Relaxed point defects in FePt2 (I4/mmm)

Each is one defect in a periodic cell, named by the atoms that it adds and removes. Nearby atoms may have rearranged, and its site needn't be the most stable one. Unless it was free, the lattice is the bulk crystal's, which may come from another functional.

One Pt vacancy (Fe17Pt33, net moment 66.4 μB), relaxed in r2SCAN:
50
Lattice="-4.1184 6.8639 -5.7198 -6.8639 -4.1184 -5.7198 -6.8639 -4.1184 5.7198" pbc="T T T"
Pt -12.336 1.392 -9.56
Pt -9.629 1.392 -9.56
Pt -13.727 -0.006 -7.513
Pt -10.968 0.037 -7.485
Pt -8.231 0.001 -7.513
Pt -8.273 2.76 -7.485
Fe -12.38 1.324 -5.754
Fe -9.56 1.348 -5.754
Fe -6.864 -4.118 -5.694
Fe -15.162 -1.383 -5.712
Fe -12.36 -1.428 -5.718
Fe -9.542 -1.448 -5.708
Fe -6.853 -1.434 -5.712
Fe -6.809 1.368 -5.718
Fe -6.788 4.186 -5.708
Pt -10.974 -0.008 -3.959
Pt -8.229 2.754 -3.959
Pt -10.969 -2.75 -3.9
Pt -13.741 -2.741 -3.9
Pt -13.736 -0.011 -3.922
Pt -8.226 -0.008 -3.922
Pt -5.496 -0.013 -3.9
Pt -5.487 2.759 -3.9
Pt -8.217 -2.764 -3.84
Pt -5.51 -2.765 -3.84
Pt -12.357 -4.133 -1.803
Pt -9.573 -4.133 -1.766
Pt -12.353 -1.358 -1.803
Pt -9.616 -1.374 -1.794
Pt -6.879 -1.409 -1.766
Pt -4.119 -1.367 -1.794
Pt -12.345 1.386 -1.848
Pt -9.623 1.383 -1.848
Pt -6.878 1.375 -1.803
Pt -4.104 1.371 -1.803
Fe -11.058 -5.559 0.011
Fe -11.037 -2.741 0.001
Fe -8.286 -2.72 -0.034
Fe -5.466 -2.696 -0.034
Fe -2.685 0.011 0.008
Fe -10.993 0.061 0.008
Fe -8.304 0.076 0.011
Fe -5.486 0.055 0.001
Pt -6.864 -4.118 1.648
Pt -9.617 -4.127 1.76
Pt -9.62 -1.365 1.798
Pt -6.872 -1.365 1.76
Pt -4.11 -1.362 1.798
Pt -8.223 -2.756 3.872
Pt -5.502 -2.759 3.872
